Relaxed crystal structures

Cd2GaTaN4 (I-42m), relaxed in r2SCAN:
{"group": "I-42m", "cell": {"a": 4.706, "c": 10.189}, "sites": [["Ga", "2a", 0, 0, 0], ["Cd", "4d", 0, 0.5, 0.25], ["Ta", "2b", 0, 0, 0.5], ["N", "8i", 0.2485, 0.2485, 0.3977]]}

Cd2GaTaN4 (I-4), relaxed in r2SCAN:
{"group": "I-4", "cell": {"a": 4.952, "c": 9.231}, "sites": [["Cd", "2a", 0, 0, 0], ["Ta", "2b", 0, 0, 0.5], ["Cd", "2c", 0, 0.5, 0.25], ["Ga", "2d", 0, 0.5, 0.75], ["N", "8g", 0.2517, 0.1935, 0.3754]]}

BaCd2WN4 (I-42m), relaxed in r2SCAN:
{"group": "I-42m", "cell": {"a": 5.749, "c": 7.926}, "sites": [["Ba", "2a", 0, 0, 0], ["Cd", "4d", 0, 0.5, 0.25], ["W", "2b", 0, 0, 0.5], ["N", "8i", 0.1894, 0.1894, 0.3648]]}

Na2CdOsN4 (I-42m), relaxed in r2SCAN:
{"group": "I-42m", "cell": {"a": 4.868, "c": 10.575}, "sites": [["Cd", "2a", 0, 0, 0], ["Na", "4d", 0, 0.5, 0.25], ["Os", "2b", 0, 0, 0.5], ["N", "8i", 0.2094, 0.2094, 0.4008]]}

Na2CaOsN4 (I-42m), relaxed in r2SCAN:
{"group": "I-42m", "cell": {"a": 5.048, "c": 10.311}, "sites": [["Ca", "2a", 0, 0, 0], ["Na", "4d", 0, 0.5, 0.25], ["Os", "2b", 0, 0, 0.5], ["N", "8i", 0.2038, 0.2038, 0.4]]}

NaPt4CdSi2 (I4/mmm), relaxed in r2SCAN:
{"group": "I4/mmm", "cell": {"a": 6.784, "c": 5.85}, "sites": [["Na", "2a", 0, 0, 0], ["Pt", "8f", 0.25, 0.25, 0.25], ["Cd", "2b", 0, 0, 0.5], ["Si", "4d", 0, 0.5, 0.25]]}

KPt4CdSi2 (I-42m), relaxed in r2SCAN:
{"group": "I-42m", "cell": {"a": 5.923, "c": 11.164}, "sites": [["K", "2a", 0, 0, 0], ["Si", "4d", 0, 0.5, 0.25], ["Cd", "2b", 0, 0, 0.5], ["Pt", "8i", 0.1538, 0.1538, 0.283]]}

KPt4CdB2 (I-42m), relaxed in r2SCAN:
{"group": "I-42m", "cell": {"a": 5.501, "c": 10.541}, "sites": [["K", "2a", 0, 0, 0], ["B", "4d", 0, 0.5, 0.25], ["Cd", "2b", 0, 0, 0.5], ["Pt", "8i", 0.1695, 0.1695, 0.2695]]}

KPt4CdB2 (I-42m), relaxed in PBEsol:
{"group": "I-42m", "cell": {"a": 5.479, "c": 10.475}, "sites": [["K", "2a", 0, 0, 0], ["B", "4d", 0, 0.5, 0.25], ["Cd", "2b", 0, 0, 0.5], ["Pt", "8i", 0.1693, 0.1693, 0.269]]}

CsPt4CdB2 (I-42m), relaxed in r2SCAN:
{"group": "I-42m", "cell": {"a": 5.486, "c": 11.217}, "sites": [["Cs", "2a", 0, 0, 0], ["B", "4d", 0, 0.5, 0.25], ["Cd", "2b", 0, 0, 0.5], ["Pt", "8i", 0.1674, 0.1674, 0.2757]]}

BaPt4CdB2 (I-42m), relaxed in PBEsol:
{"group": "I-42m", "cell": {"a": 5.487, "c": 10.675}, "sites": [["Ba", "2a", 0, 0, 0], ["B", "4d", 0, 0.5, 0.25], ["Cd", "2b", 0, 0, 0.5], ["Pt", "8i", 0.1704, 0.1704, 0.2735]]}

BaPt4CdB2 (I-42m), relaxed in r2SCAN:
{"group": "I-42m", "cell": {"a": 5.509, "c": 10.791}, "sites": [["Ba", "2a", 0, 0, 0], ["B", "4d", 0, 0.5, 0.25], ["Cd", "2b", 0, 0, 0.5], ["Pt", "8i", 0.1704, 0.1704, 0.2742]]}

KPd4CdB2 (I-42m), relaxed in PBEsol:
{"group": "I-42m", "cell": {"a": 5.46, "c": 10.34}, "sites": [["K", "2a", 0, 0, 0], ["B", "4d", 0, 0.5, 0.25], ["Cd", "2b", 0, 0, 0.5], ["Pd", "8i", 0.1718, 0.1718, 0.2688]]}

Pt4CdTlB2 (I-42m), relaxed in PBEsol:
{"group": "I-42m", "cell": {"a": 5.509, "c": 9.859}, "sites": [["Tl", "2a", 0, 0, 0], ["B", "4d", 0, 0.5, 0.25], ["Cd", "2b", 0, 0, 0.5], ["Pt", "8i", 0.1694, 0.1694, 0.2536]]}

Pt4HgCdB2 (I-42m), relaxed in PBEsol:
{"group": "I-42m", "cell": {"a": 5.512, "c": 9.581}, "sites": [["Hg", "2a", 0, 0, 0], ["B", "4d", 0, 0.5, 0.25], ["Cd", "2b", 0, 0, 0.5], ["Pt", "8i", 0.1715, 0.1715, 0.2504]]}

NaPt4CdB2 (I-42m), relaxed in r2SCAN:
{"group": "I-42m", "cell": {"a": 5.523, "c": 9.791}, "sites": [["Na", "2a", 0, 0, 0], ["B", "4d", 0, 0.5, 0.25], ["Cd", "2b", 0, 0, 0.5], ["Pt", "8i", 0.1722, 0.1722, 0.2583]]}
